Relaxed structures from a DFT study of rutile TiO2 with 1 Mg for Ti and 1 O vacancy in 8 formula units; lowest arrangement found, (110) film at 0% biaxial strain

They can include metastable forms, forms that only their symmetry keeps from distorting, and reference structures, such as a clean host or a free molecule. Many lattices were held, and may come from another functional. Learned potentials proposed many of the starting structures, and made any amorphous part.

A crystal, started in the rutile structure (MgTi7O15), relaxed in PBEsol while clamped as a (110) film:
{"group": "Cm", "cell": {"a": 13.596, "b": 6.427, "c": 6.611, "beta": 118.97}, "sites": [["Mg", "2a", 0.3597, 0.5, 0.3771], ["O", "2a", 0.0014, 0, 0.674], ["O", "2a", 0.233, 0.5, 0.4469], ["O", "2a", 0.2357, 0.5, 0.0392], ["O", "2a", 0.2494, 0, 0.5649], ["O", "2a", 0.2531, 0, 0.9624], ["O", "2a", 0.495, 0, 0.1961], ["O", "2a", 0.4952, 0, 0.801], ["O", "4b", 0.1155, 0.1914, 0.1246], ["O", "4b", 0.1191, 0.2977, 0.6209], ["O", "4b", 0.3703, 0.1913, 0.3736], ["O", "4b", 0.3749, 0.3086, 0.8809], ["Ti", "2a", 0.1294, 0.5, 0.1445], ["Ti", "2a", 0.1449, 0, 0.6768], ["Ti", "2a", 0.2452, 0.5, 0.7631], ["Ti", "2a", 0.2503, 0, 0.2762], ["Ti", "2a", 0.3872, 0, 0.8863], ["Ti", "2a", 0.4921, 0, 0.4925], ["Ti", "2a", 0.4979, 0.5, 0.94]]}

A crystal, started in the rutile structure (MgTi7O15), relaxed in r2SCAN+rVV10 while clamped as a (110) film:
{"group": "Cm", "cell": {"a": 13.619, "b": 6.42, "c": 6.587, "beta": 118.85}, "sites": [["Mg", "2a", 0.36, 0.5, 0.3761], ["O", "2a", 0.0008, 0, 0.6736], ["O", "2a", 0.2347, 0.5, 0.4478], ["O", "2a", 0.2362, 0.5, 0.04], ["O", "2a", 0.2499, 0, 0.5651], ["O", "2a", 0.2522, 0, 0.9611], ["O", "2a", 0.4955, 0, 0.1968], ["O", "2a", 0.4955, 0, 0.8018], ["O", "4b", 0.1157, 0.1913, 0.1258], ["O", "4b", 0.1193, 0.2975, 0.6202], ["O", "4b", 0.3704, 0.1918, 0.3731], ["O", "4b", 0.3752, 0.3084, 0.8825], ["Ti", "2a", 0.1296, 0.5, 0.1452], ["Ti", "2a", 0.144, 0, 0.6749], ["Ti", "2a", 0.2444, 0.5, 0.7616], ["Ti", "2a", 0.2499, 0, 0.2752], ["Ti", "2a", 0.3868, 0, 0.8864], ["Ti", "2a", 0.4911, 0, 0.4917], ["Ti", "2a", 0.4973, 0.5, 0.9405]]}

A crystal, started in the rutile structure (MgTi7O15), relaxed in LDA while clamped as a (110) film:
{"group": "Cm", "cell": {"a": 13.492, "b": 6.371, "c": 6.541, "beta": 118.92}, "sites": [["Mg", "2a", 0.3595, 0.5, 0.3758], ["O", "2a", 0.0008, 0, 0.673], ["O", "2a", 0.2336, 0.5, 0.4483], ["O", "2a", 0.2356, 0.5, 0.0388], ["O", "2a", 0.2497, 0, 0.5656], ["O", "2a", 0.2536, 0, 0.9637], ["O", "2a", 0.4953, 0, 0.1973], ["O", "2a", 0.496, 0, 0.8021], ["O", "4b", 0.1155, 0.1917, 0.125], ["O", "4b", 0.1191, 0.2973, 0.6208], ["O", "4b", 0.3703, 0.1919, 0.3739], ["O", "4b", 0.375, 0.3081, 0.8817], ["Ti", "2a", 0.129, 0.5, 0.1419], ["Ti", "2a", 0.1445, 0, 0.6761], ["Ti", "2a", 0.2452, 0.5, 0.7598], ["Ti", "2a", 0.2502, 0, 0.275], ["Ti", "2a", 0.3867, 0, 0.887], ["Ti", "2a", 0.4922, 0, 0.4932], ["Ti", "2a", 0.4977, 0.5, 0.9406]]}
